Relaxed structures: Pnma Ru4Si3(001) on R-3m Sb(01-15)

6 cells of Ru4Si3(001) on 4 of Sb(01-15), with [1-20] along [3-411]; the film is strained by +3.6% and −1.9% in the plane and −0.8% along its normal. The learned potential PET-MAD placed the film on the substrate, for up to three pairs of terminations. DFT then relaxed up to 6 Å on each side of the interface, with the rest of the substrate held and the rest of the film rigid, and the same atoms of each slab alone.

The interface (96 Ru, 48 Sb and 72 Si atoms), relaxed in r2SCAN+rVV10:
216
Lattice="-6.4945 7.3031 0 -10.8241 -7.3031 0 0 0 40.32" pbc="T T F"
Sb -10.822 -4.027 6.643
Sb -6.492 -4.027 6.643
Sb -8.657 3.276 6.643
Sb -4.328 3.276 6.643
Sb -8.658 -5.807 7.353
Sb -10.822 1.497 7.353
Sb -6.493 1.497 7.353
Sb -2.163 1.497 7.353
Sb -12.994 -0.974 8.464
Sb -8.664 -0.974 8.464
Sb -4.334 -0.974 8.464
Sb -6.499 6.329 8.464
Sb -10.828 -2.747 9.205
Sb -6.498 -2.747 9.205
Sb -8.663 4.556 9.205
Sb -4.333 4.556 9.205
Sb -8.666 -5.127 10.223
Sb -10.831 2.176 10.223
Sb -6.501 2.176 10.223
Sb -2.171 2.176 10.223
Sb -10.83 -6.914 11.003
Sb -12.995 0.389 11.003
Sb -8.665 0.389 11.003
Sb -4.336 0.389 11.003
Sb -6.517 -1.817 12.2
Sb -8.743 5.433 12.275
Sb -15.201 -1.793 12.431
Sb -10.807 -1.777 12.421
Sb -10.832 3.678 12.943
Sb -13.002 -3.607 13.05
Sb -8.655 -3.635 13.105
Sb -6.529 3.628 13.067
Sb -8.935 1.335 13.976
Sb -4.231 1.59 13.957
Sb -13.114 1.324 14.331
Sb -10.884 -5.705 14.584
Sb -6.573 -0.215 14.563
Sb -15.301 -0.428 15.062
Sb -11.013 -0.572 15.298
Sb -2.162 -0.196 15.542
Sb -8.533 -2.125 15.636
Sb -6.84 4.779 15.734
Sb -13.254 -2.954 16.084
Sb -5.41 -2.689 16.514
Sb -8.591 2.529 16.588
Sb -4.718 1.473 16.785
Sb -10.117 -4.356 17.15
Sb -13.155 1.91 17.158
Ru -15.431 -1.977 17.316
Ru -7.814 -3.128 17.92
Ru -11.711 -2.292 18.146
Si -11.207 0.191 18.13
Si -12.823 -4.705 18.177
Si -7.322 -0.767 18.198
Ru -2.859 0.212 18.151
Ru -10.679 2.887 18.154
Si -6.196 3.843 18.232
Ru -6.818 1.579 18.254
Si -9.592 5.141 18.306
Si -15.827 -0.035 18.507
Ru -5.393 -1.908 19.021
Ru -13.503 0.019 18.975
Ru -4.182 2.762 19.016
Ru -11.027 -5.893 19.13
Ru -9.45 -0.94 19.17
Si -14.05 -2.206 19.428
Ru -8.187 3.728 19.446
Si -8.916 1.459 19.5
Si -10.06 -3.194 19.642
Si -7.449 6.485 19.554
Si -6.179 -4.159 19.674
Si -4.808 0.483 19.668
Ru -8.475 -4.944 20.095
Ru -5.659 4.956 20.166
Ru -12.524 -3.741 20.333
Ru -11.162 1.157 20.297
Ru -7.058 -0.032 20.431
Ru -3.09 -1.3 20.502
Ru -7.723 -2.504 20.773
Ru -11.782 -1.31 20.778
Ru -2.429 1.154 20.803
Ru -10.526 3.647 20.825
Ru -15.702 0.011 20.897
Ru -6.244 2.407 20.853
Si -13.41 0.397 21.412
Si -10.913 -5.665 21.576
Si -9.493 -0.791 21.575
Si -4.024 2.854 21.616
Si -5.545 -1.995 21.677
Si -8.032 4.056 21.773
Ru -10.218 -3.374 21.995
Ru -14.212 -2.165 21.991
Ru -8.834 1.561 21.974
Ru -12.833 2.633 22.032
Ru -7.325 6.385 22.029
Ru -4.831 0.259 22.077
Ru -12.723 -4.469 23.041
Si -12.008 -2.043 23.043
Ru -7.367 -0.814 23.047
Ru -11.282 0.375 23.037
Ru -5.892 4.085 23.036
Ru -8.819 -5.647 23.079
Si -8.046 -3.261 23.054
Ru -3.345 -2.046 23.068
Si -15.942 -0.824 23.11
Si -2.612 0.409 23.069
Si -6.629 1.623 23.066
Si -10.625 2.815 23.063
Ru -11.225 -6.626 24.295
Si -10.523 -4.258 24.258
Si -14.492 -3.041 24.258
Ru -5.813 -2.974 24.295
Ru -9.782 -1.757 24.295
Si -5.111 -0.607 24.258
Ru -13.751 -0.54 24.295
Si -9.08 0.611 24.258
Si -13.049 1.828 24.258
Ru -4.37 1.894 24.295
Ru -8.338 3.111 24.295
Si -7.637 5.479 24.258
Ru -8.29 -4.024 25.354
Ru -12.259 -2.807 25.354
Si -7.55 -1.522 25.39
Ru -2.878 -0.373 25.354
Si -11.519 -0.305 25.39
Ru -6.847 0.844 25.354
Si -15.488 0.912 25.39
Ru -10.816 2.062 25.354
Si -2.138 2.129 25.39
Si -6.107 3.346 25.39
Si -10.076 4.564 25.39
Ru -5.404 5.713 25.354
Ru -10.741 -4.983 26.615
Si -6.048 -3.739 26.592
Si -10.017 -2.522 26.592
Si -13.986 -1.304 26.592
Ru -5.329 -1.331 26.615
Ru -9.297 -0.114 26.615
Si -0.636 -0.087 26.592
Ru -13.266 1.103 26.615
Si -4.605 1.13 26.592
Si -8.574 2.347 26.592
Ru -3.885 3.537 26.615
Ru -7.854 4.755 26.615
Ru -7.816 -2.403 27.64
Ru -11.785 -1.186 27.64
Ru -15.754 0.031 27.64
Ru -2.404 1.248 27.64
Ru -6.373 2.465 27.64
Ru -10.342 3.683 27.64
Si -8.575 -4.959 27.984
Si -12.544 -3.742 27.984
Si -3.163 -1.308 27.984
Si -7.132 -0.09 27.984
Si -11.101 1.127 27.984
Si -5.688 4.778 27.984
Ru -10.257 -3.327 28.817
Ru -14.226 -2.11 28.817
Ru -4.845 0.324 28.817
Ru -8.813 1.541 28.817
Ru -12.782 2.759 28.817
Ru -7.37 6.41 28.817
Ru -10.978 -5.765 29.295
Ru -5.566 -2.113 29.295
Ru -9.535 -0.896 29.295
Ru -13.504 0.321 29.295
Ru -4.123 2.755 29.295
Ru -8.092 3.973 29.295
Si -7.841 -2.497 30.238
Si -11.81 -1.28 30.238
Si -15.779 -0.063 30.238
Si -2.429 1.154 30.238
Si -6.398 2.372 30.238
Si -10.367 3.589 30.238
Ru -8.539 -4.841 30.46
Ru -12.508 -3.624 30.46
Ru -3.127 -1.19 30.46
Ru -7.096 0.028 30.46
Ru -11.064 1.245 30.46
Ru -5.652 4.896 30.46
Ru -6.058 -3.8 31.42
Ru -10.027 -2.583 31.42
Ru -13.996 -1.365 31.42
Ru -0.646 -0.148 31.42
Ru -4.615 1.069 31.42
Ru -8.584 2.286 31.42
Si -10.741 -4.969 31.516
Si -5.329 -1.318 31.516
Si -9.298 -0.101 31.516
Si -13.267 1.117 31.516
Si -3.886 3.551 31.516
Si -7.855 4.768 31.516
Ru -7.586 -1.654 32.669
Ru -11.555 -0.437 32.669
Ru -15.524 0.78 32.669
Ru -2.174 1.998 32.669
Ru -6.143 3.215 32.669
Ru -10.112 4.432 32.669
Si -8.272 -4.001 32.776
Si -12.241 -2.784 32.776
Si -2.86 -0.35 32.776
Si -6.829 0.867 32.776
Si -10.797 2.085 32.776
Si -5.385 5.736 32.776
Si -11.246 -6.662 33.725
Ru -10.491 -4.177 33.715
Ru -14.459 -2.96 33.715
Si -5.834 -3.01 33.725
Si -9.803 -1.793 33.725
Si -13.772 -0.576 33.725
Ru -5.078 -0.525 33.715
Ru -9.047 0.692 33.715
Ru -13.016 1.909 33.715
Si -4.391 1.859 33.725
Si -8.36 3.076 33.725
Ru -7.604 5.56 33.715

The strained slab of Pnma Ru4Si3(001) alone (96 Ru and 72 Si atoms), relaxed in r2SCAN+rVV10:
168
Lattice="-6.4945 7.3031 0 -10.8241 -7.3031 0 0 0 28.8" pbc="T T F"
Si -8.888 -5.725 6.644
Si -7.445 -0.856 6.644
Si -6.002 4.013 6.644
Si -12.686 -4.585 6.65
Ru -7.952 -3.412 6.7
Si -3.305 -2.15 6.65
Ru -12.229 -2.135 6.71
Ru -15.89 -0.977 6.7
Si -11.244 0.284 6.65
Ru -2.848 0.3 6.71
Ru -6.509 1.457 6.699
Ru -10.786 2.734 6.711
Ru -11.043 -6.011 7.566
Si -10.268 -3.414 7.555
Ru -9.6 -1.142 7.566
Si -8.825 1.454 7.555
Ru -8.156 3.726 7.566
Si -7.382 6.323 7.555
Ru -5.397 -1.579 7.736
Ru -13.335 0.856 7.737
Ru -3.954 3.29 7.737
Si -6.137 -4.029 8.034
Si -14.075 -1.595 8.034
Si -4.694 0.839 8.033
Ru -8.791 -4.832 8.843
Ru -12.271 -3.773 8.846
Ru -2.89 -1.338 8.846
Ru -7.347 0.037 8.843
Ru -10.828 1.096 8.845
Ru -5.904 4.906 8.843
Ru -7.751 -2.491 9.212
Ru -11.863 -1.231 9.211
Ru -15.688 -0.056 9.212
Ru -2.482 1.203 9.211
Ru -6.307 2.378 9.212
Ru -10.42 3.637 9.211
Si -10.93 -5.651 9.988
Si -9.487 -0.782 9.988
Si -8.043 4.086 9.988
Si -5.559 -2.135 10.141
Si -13.497 0.299 10.141
Si -4.116 2.734 10.141
Ru -14.255 -2.261 10.332
Ru -4.874 0.173 10.332
Ru -12.812 2.608 10.332
Ru -10.234 -3.288 10.469
Ru -8.79 1.581 10.469
Ru -7.347 6.45 10.469
Ru -8.785 -5.672 11.461
Ru -12.75 -4.458 11.464
Si -7.998 -3.268 11.458
Si -12.081 -2.011 11.461
Ru -3.369 -2.023 11.464
Si -15.936 -0.834 11.458
Ru -7.342 -0.803 11.461
Ru -11.306 0.411 11.464
Si -2.7 0.424 11.461
Si -6.555 1.6 11.458
Si -10.638 2.858 11.461
Ru -5.899 4.065 11.461
Ru -11.228 -6.608 12.69
Si -10.526 -4.241 12.652
Si -14.495 -3.023 12.652
Ru -5.816 -2.957 12.69
Ru -9.785 -1.74 12.69
Si -5.114 -0.589 12.652
Ru -13.754 -0.523 12.69
Si -9.083 0.628 12.652
Si -13.052 1.845 12.652
Ru -4.373 1.912 12.69
Ru -8.342 3.129 12.69
Si -7.64 5.497 12.652
Ru -8.293 -4.007 13.748
Ru -12.262 -2.79 13.748
Ru -2.881 -0.355 13.748
Ru -6.85 0.862 13.748
Ru -10.819 2.079 13.748
Ru -5.407 5.731 13.748
Si -7.553 -1.505 13.784
Si -11.522 -0.288 13.784
Si -15.491 0.929 13.784
Si -2.141 2.147 13.784
Si -6.11 3.364 13.784
Si -10.079 4.581 13.784
Ru -10.744 -4.965 15.01
Si -6.051 -3.721 14.987
Si -10.02 -2.504 14.987
Si -13.989 -1.287 14.987
Ru -5.332 -1.314 15.01
Ru -9.3 -0.097 15.01
Si -0.639 -0.07 14.987
Ru -13.269 1.121 15.01
Si -4.608 1.147 14.987
Si -8.577 2.365 14.987
Ru -3.888 3.555 15.01
Ru -7.857 4.772 15.01
Ru -7.819 -2.386 16.035
Ru -11.788 -1.169 16.035
Ru -15.757 0.049 16.035
Ru -2.407 1.266 16.035
Ru -6.376 2.483 16.035
Ru -10.345 3.7 16.035
Si -8.578 -4.942 16.379
Si -12.547 -3.724 16.379
Si -3.166 -1.29 16.379
Si -7.135 -0.073 16.379
Si -11.104 1.144 16.379
Si -5.691 4.796 16.379
Ru -10.26 -3.31 17.211
Ru -14.229 -2.093 17.211
Ru -4.848 0.342 17.211
Ru -8.816 1.559 17.211
Ru -12.785 2.776 17.211
Ru -7.373 6.428 17.211
Ru -10.981 -5.747 17.69
Ru -5.569 -2.096 17.69
Ru -9.538 -0.879 17.69
Ru -13.507 0.338 17.69
Ru -4.126 2.773 17.69
Ru -8.095 3.99 17.69
Si -7.844 -2.48 18.632
Si -11.813 -1.262 18.632
Si -15.782 -0.045 18.632
Si -2.432 1.172 18.632
Si -6.401 2.389 18.632
Si -10.37 3.606 18.632
Ru -8.542 -4.824 18.855
Ru -12.511 -3.606 18.855
Ru -3.13 -1.172 18.855
Ru -7.098 0.045 18.855
Ru -11.067 1.262 18.855
Ru -5.655 4.914 18.855
Ru -6.061 -3.782 19.815
Ru -10.03 -2.565 19.815
Ru -13.999 -1.348 19.815
Ru -0.649 -0.131 19.815
Ru -4.618 1.086 19.815
Ru -8.587 2.304 19.815
Si -10.744 -4.952 19.91
Si -5.332 -1.3 19.91
Si -9.301 -0.083 19.91
Si -13.27 1.134 19.91
Si -3.889 3.568 19.91
Si -7.858 4.786 19.91
Ru -7.589 -1.636 21.064
Ru -11.558 -0.419 21.064
Ru -15.527 0.798 21.064
Ru -2.177 2.015 21.064
Ru -6.146 3.232 21.064
Ru -10.115 4.449 21.064
Si -8.275 -3.984 21.171
Si -12.244 -2.767 21.171
Si -2.863 -0.332 21.171
Si -6.832 0.885 21.171
Si -10.8 2.102 21.171
Si -5.388 5.754 21.171
Si -11.249 -6.644 22.12
Ru -10.493 -4.159 22.109
Si -5.837 -2.993 22.12
Ru -14.462 -2.942 22.109
Si -9.806 -1.775 22.12
Si -13.775 -0.558 22.12
Ru -5.081 -0.508 22.109
Ru -9.05 0.709 22.109
Ru -13.019 1.926 22.109
Si -4.394 1.876 22.12
Si -8.363 3.093 22.12
Ru -7.607 5.578 22.109

The interface (96 Ru, 48 Sb and 72 Si atoms), relaxed in r2SCAN+rVV10:
216
Lattice="-6.4945 7.3031 0 -10.8241 -7.3031 0 0 0 40.32" pbc="T T F"
Sb -10.822 -4.027 6.723
Sb -6.492 -4.027 6.723
Sb -8.657 3.276 6.723
Sb -4.328 3.276 6.723
Sb -8.658 -5.807 7.433
Sb -10.822 1.497 7.433
Sb -6.493 1.497 7.433
Sb -2.163 1.497 7.433
Sb -12.994 -0.974 8.544
Sb -8.664 -0.974 8.544
Sb -4.334 -0.974 8.544
Sb -6.499 6.329 8.544
Sb -10.828 -2.747 9.285
Sb -6.498 -2.747 9.285
Sb -8.663 4.556 9.285
Sb -4.333 4.556 9.285
Sb -8.666 -5.127 10.304
Sb -10.831 2.176 10.304
Sb -6.501 2.176 10.304
Sb -2.171 2.176 10.304
Sb -10.83 -6.914 11.084
Sb -12.995 0.389 11.084
Sb -8.665 0.389 11.084
Sb -4.336 0.389 11.084
Sb -6.487 -1.919 12.412
Sb -15.235 -1.829 12.368
Sb -8.697 5.457 12.432
Sb -10.85 -1.863 12.551
Sb -13.107 -3.597 13.019
Sb -10.756 3.551 13.058
Sb -6.515 3.724 13.145
Sb -8.633 -3.761 13.204
Sb -4.4 1.412 13.96
Sb -8.691 1.231 14.058
Sb -13.284 1.112 14.389
Sb -11.235 -5.685 14.492
Sb -6.411 -0.444 14.887
Sb -10.782 -0.436 15.193
Sb -2.407 -0.159 15.554
Sb -8.569 -2.428 15.875
Sb -15.607 0.218 15.941
Sb -4.257 -2.85 15.97
Sb -7.065 5.001 16.486
Sb -10.868 -3.85 16.707
Sb -14.195 -2.46 16.719
Sb -8.501 2.345 16.674
Sb -4.48 1.985 16.82
Sb -12.804 2.6 16.8
Si -8.835 -5.905 18.296
Ru -7.981 -3.4 18.331
Ru -16.038 -1.189 18.327
Si -11.286 0.077 18.316
Ru -2.809 0.367 18.288
Ru -10.602 2.472 18.297
Ru -12.141 -2.28 18.427
Si -3.5 -2.067 18.364
Si -7.374 -1.012 18.408
Ru -6.678 1.42 18.407
Si -12.836 -4.709 18.494
Si -5.971 3.774 18.513
Ru -10.544 -4.54 19.297
Si -0.517 0.373 19.309
Ru -7.783 5.285 19.324
Si -9.85 -2.03 19.4
Si -13.841 -0.79 19.377
Ru -13.146 1.551 19.377
Si -5.859 -3.231 19.461
Ru -5.205 -0.843 19.549
Ru -9.126 0.307 19.517
Si -8.439 2.811 19.5
Ru -3.78 3.942 19.502
Si -4.486 1.574 19.594
Si -8.34 -4.248 20.61
Ru -11.633 -0.588 20.642
Si -2.938 -0.555 20.61
Ru -15.607 0.62 20.565
Si -10.889 1.829 20.623
Ru -10.154 4.231 20.555
Si -12.34 -2.982 20.688
Ru -7.66 -1.872 20.695
Si -6.942 0.634 20.684
Ru -2.192 1.822 20.699
Ru -6.257 3.057 20.705
Si -5.488 5.535 20.654
Ru -6.11 -4.08 21.747
Ru -10.14 -2.865 21.713
Ru -14.101 -1.589 21.737
Ru -0.729 -0.414 21.705
Si -10.811 -5.24 21.79
Si -5.425 -1.593 21.814
Si -9.397 -0.373 21.805
Si -13.362 0.847 21.776
Ru -4.702 0.834 21.824
Ru -8.7 2.041 21.806
Si -3.97 3.315 21.841
Si -7.955 4.531 21.788
Ru -8.614 -5.087 22.849
Ru -3.215 -1.443 22.841
Ru -12.586 -3.843 22.899
Ru -7.183 -0.215 22.896
Ru -11.152 0.997 22.89
Ru -5.737 4.681 22.888
Si -7.938 -2.759 23.142
Si -11.898 -1.521 23.142
Si -15.876 -0.301 23.144
Si -10.468 3.329 23.148
Si -2.525 0.873 23.175
Si -6.503 2.104 23.178
Ru -11.078 -6.051 24.011
Ru -5.666 -2.399 24.011
Ru -9.634 -1.182 24.011
Ru -13.603 0.035 24.011
Ru -4.222 2.469 24.011
Ru -8.191 3.687 24.011
Ru -10.354 -3.617 24.511
Ru -14.322 -2.399 24.511
Ru -4.941 0.035 24.511
Ru -8.91 1.252 24.511
Ru -12.879 2.469 24.511
Ru -7.467 6.121 24.511
Si -8.674 -5.247 25.343
Si -12.643 -4.029 25.343
Si -3.262 -1.595 25.343
Si -7.231 -0.378 25.343
Si -11.2 0.839 25.343
Si -5.787 4.491 25.343
Ru -7.916 -2.692 25.691
Ru -11.885 -1.475 25.691
Ru -15.854 -0.258 25.691
Ru -2.504 0.96 25.691
Ru -6.473 2.177 25.691
Ru -10.441 3.394 25.691
Ru -10.841 -5.271 26.716
Si -6.149 -4.029 26.737
Si -10.118 -2.812 26.737
Si -14.087 -1.595 26.737
Ru -5.429 -1.619 26.716
Ru -9.398 -0.402 26.716
Si -0.737 -0.378 26.737
Ru -13.367 0.815 26.716
Si -4.706 0.839 26.737
Si -8.675 2.056 26.737
Ru -3.986 3.25 26.716
Ru -7.955 4.467 26.716
Si -7.65 -1.812 27.94
Si -11.619 -0.595 27.94
Si -15.588 0.622 27.94
Si -2.238 1.84 27.94
Si -6.207 3.057 27.94
Si -10.176 4.274 27.94
Ru -8.392 -4.313 27.978
Ru -12.36 -3.096 27.978
Ru -2.979 -0.661 27.978
Ru -6.948 0.556 27.978
Ru -10.917 1.773 27.978
Ru -5.505 5.425 27.978
Ru -5.914 -3.263 29.036
Ru -9.883 -2.046 29.036
Ru -13.852 -0.829 29.036
Ru -0.502 0.389 29.036
Ru -4.471 1.606 29.036
Ru -8.44 2.823 29.036
Si -10.623 -4.548 29.073
Si -5.211 -0.896 29.073
Si -9.18 0.321 29.073
Si -13.149 1.538 29.073
Si -3.768 3.973 29.073
Si -7.737 5.19 29.073
Ru -8.878 -5.971 30.342
Ru -12.847 -4.754 30.342
Si -8.157 -3.551 30.279
Si -12.126 -2.334 30.279
Ru -3.466 -2.32 30.342
Si -16.095 -1.117 30.279
Ru -7.435 -1.102 30.342
Ru -11.403 0.115 30.342
Si -2.745 0.1 30.279
Si -6.714 1.318 30.279
Si -10.683 2.535 30.279
Ru -5.991 3.766 30.342
Ru -10.367 -3.704 31.301
Ru -14.336 -2.487 31.301
Ru -4.955 -0.052 31.301
Ru -8.924 1.165 31.301
Ru -12.893 2.382 31.301
Ru -7.481 6.033 31.301
Si -11.093 -6.151 31.427
Si -5.681 -2.5 31.427
Si -9.65 -1.283 31.427
Si -13.619 -0.065 31.427
Si -4.238 2.369 31.427
Si -8.206 3.586 31.427
Ru -7.948 -2.85 32.561
Ru -11.917 -1.633 32.561
Ru -15.886 -0.416 32.561
Ru -2.536 0.801 32.561
Ru -6.505 2.018 32.561
Ru -10.474 3.235 32.561
Ru -8.642 -5.188 32.998
Ru -12.611 -3.971 32.998
Ru -3.23 -1.537 32.998
Ru -7.199 -0.32 32.998
Ru -11.168 0.897 32.998
Ru -5.756 4.549 32.998
Ru -10.921 -5.569 33.655
Si -10.186 -3.062 33.667
Ru -5.51 -1.918 33.655
Si -14.155 -1.845 33.667
Ru -9.478 -0.701 33.655
Ru -13.447 0.517 33.655
Si -4.774 0.589 33.667
Si -8.743 1.806 33.667
Si -12.712 3.024 33.667
Ru -4.066 2.951 33.655
Ru -8.035 4.168 33.655
Si -7.3 6.675 33.667

The strained slab of Pnma Ru4Si3(001) alone (96 Ru and 72 Si atoms), relaxed in r2SCAN+rVV10:
168
Lattice="-6.4945 7.3031 0 -10.8241 -7.3031 0 0 0 28.8" pbc="T T F"
Si -8.869 -5.957 6.774
Si -12.838 -4.74 6.774
Ru -8.121 -3.514 6.823
Ru -12.09 -2.297 6.823
Si -3.457 -2.305 6.774
Ru -16.058 -1.08 6.823
Si -7.426 -1.088 6.774
Si -11.394 0.129 6.774
Ru -2.709 0.138 6.823
Ru -6.677 1.355 6.823
Ru -10.646 2.572 6.823
Si -5.982 3.78 6.774
Ru -10.62 -4.599 7.806
Si -5.904 -3.35 7.757
Si -9.873 -2.133 7.757
Si -13.841 -0.916 7.757
Ru -5.208 -0.947 7.806
Ru -9.177 0.27 7.806
Si -0.492 0.302 7.757
Ru -13.146 1.487 7.805
Si -4.461 1.519 7.758
Si -8.429 2.736 7.757
Ru -3.765 3.922 7.806
Ru -7.734 5.139 7.806
Si -8.361 -4.258 9.023
Si -12.33 -3.04 9.023
Si -2.95 -0.606 9.023
Si -6.918 0.611 9.023
Si -10.887 1.828 9.023
Si -5.475 5.48 9.023
Ru -7.645 -1.857 9.077
Ru -11.614 -0.64 9.077
Ru -15.583 0.577 9.077
Ru -2.233 1.794 9.077
Ru -6.202 3.012 9.077
Ru -10.171 4.229 9.077
Si -10.824 -5.28 10.133
Ru -6.151 -4.106 10.127
Ru -10.12 -2.888 10.127
Ru -14.089 -1.671 10.127
Si -5.412 -1.629 10.133
Ru -0.739 -0.454 10.127
Si -9.381 -0.411 10.133
Si -13.35 0.806 10.133
Ru -4.708 0.763 10.127
Ru -8.677 1.98 10.127
Si -3.969 3.24 10.133
Si -7.938 4.457 10.133
Ru -8.609 -5.093 11.272
Ru -12.578 -3.876 11.272
Ru -3.197 -1.441 11.272
Ru -7.166 -0.224 11.272
Ru -11.134 0.993 11.273
Ru -5.722 4.645 11.272
Si -7.925 -2.771 11.487
Si -11.894 -1.554 11.487
Si -15.863 -0.337 11.487
Si -2.513 0.88 11.487
Si -6.482 2.097 11.487
Si -10.451 3.315 11.487
Ru -11.07 -6.088 12.364
Ru -5.658 -2.436 12.364
Ru -9.627 -1.219 12.364
Ru -13.596 -0.002 12.364
Ru -4.215 2.432 12.364
Ru -8.184 3.65 12.364
Ru -10.346 -3.654 12.864
Ru -14.315 -2.436 12.864
Ru -4.934 -0.002 12.864
Ru -8.903 1.215 12.864
Ru -12.872 2.432 12.864
Ru -7.46 6.084 12.864
Si -8.666 -5.284 13.695
Si -12.635 -4.066 13.695
Si -3.254 -1.632 13.695
Si -7.223 -0.415 13.695
Si -11.192 0.802 13.695
Si -5.78 4.454 13.695
Ru -7.908 -2.729 14.043
Ru -11.877 -1.512 14.043
Ru -15.846 -0.295 14.043
Ru -2.496 0.923 14.043
Ru -6.465 2.14 14.043
Ru -10.434 3.357 14.043
Ru -10.834 -5.308 15.068
Si -6.141 -4.066 15.09
Si -10.11 -2.849 15.09
Ru -5.422 -1.656 15.068
Si -14.079 -1.632 15.09
Ru -9.39 -0.439 15.068
Si -0.729 -0.415 15.09
Ru -13.359 0.778 15.068
Si -4.698 0.802 15.09
Si -8.667 2.019 15.09
Ru -3.978 3.213 15.068
Ru -7.947 4.43 15.068
Ru -8.384 -4.35 16.33
Ru -12.353 -3.133 16.33
Si -7.642 -1.849 16.292
Ru -2.972 -0.698 16.33
Si -11.611 -0.632 16.292
Ru -6.941 0.519 16.33
Si -15.58 0.585 16.292
Ru -10.91 1.736 16.33
Si -2.23 1.803 16.292
Si -6.199 3.02 16.292
Si -10.168 4.237 16.292
Ru -5.497 5.388 16.33
Si -10.616 -4.585 17.425
Ru -5.907 -3.3 17.388
Ru -9.876 -2.083 17.388
Ru -13.845 -0.866 17.388
Si -5.204 -0.933 17.425
Si -9.173 0.284 17.425
Ru -0.495 0.352 17.388
Si -13.141 1.501 17.425
Ru -4.464 1.569 17.388
Ru -8.433 2.786 17.388
Si -3.761 3.936 17.425
Si -7.729 5.153 17.425
Si -8.149 -3.588 18.632
Si -12.118 -2.371 18.632
Si -16.087 -1.154 18.632
Si -2.737 0.063 18.632
Si -6.706 1.281 18.632
Si -10.675 2.498 18.632
Ru -12.839 -4.791 18.694
Ru -7.427 -1.139 18.694
Ru -11.396 0.078 18.694
Ru -15.365 1.295 18.694
Ru -5.984 3.729 18.694
Ru -9.953 4.946 18.694
Ru -10.36 -3.741 19.653
Ru -14.329 -2.524 19.653
Ru -4.948 -0.089 19.653
Ru -8.916 1.128 19.653
Ru -12.885 2.345 19.653
Ru -7.473 5.996 19.653
Si -11.085 -6.188 19.779
Si -5.673 -2.537 19.779
Si -9.642 -1.32 19.779
Si -13.611 -0.102 19.779
Si -4.23 2.332 19.779
Si -8.199 3.549 19.779
Ru -7.941 -2.887 20.913
Ru -11.909 -1.67 20.913
Ru -15.878 -0.453 20.913
Ru -2.529 0.764 20.913
Ru -6.498 1.981 20.913
Ru -10.466 3.198 20.913
Ru -8.635 -5.225 21.35
Ru -12.604 -4.008 21.35
Ru -3.223 -1.574 21.35
Ru -7.192 -0.357 21.35
Ru -11.161 0.86 21.35
Ru -5.748 4.512 21.35
Ru -10.914 -5.606 22.007
Si -10.179 -3.099 22.019
Ru -5.502 -1.955 22.007
Si -14.148 -1.882 22.019
Ru -9.471 -0.738 22.007
Ru -13.44 0.48 22.007
Si -4.767 0.552 22.019
Si -8.736 1.769 22.019
Ru -4.059 2.914 22.007
Si -12.704 2.987 22.019
Ru -8.027 4.131 22.007
Si -7.292 6.638 22.019
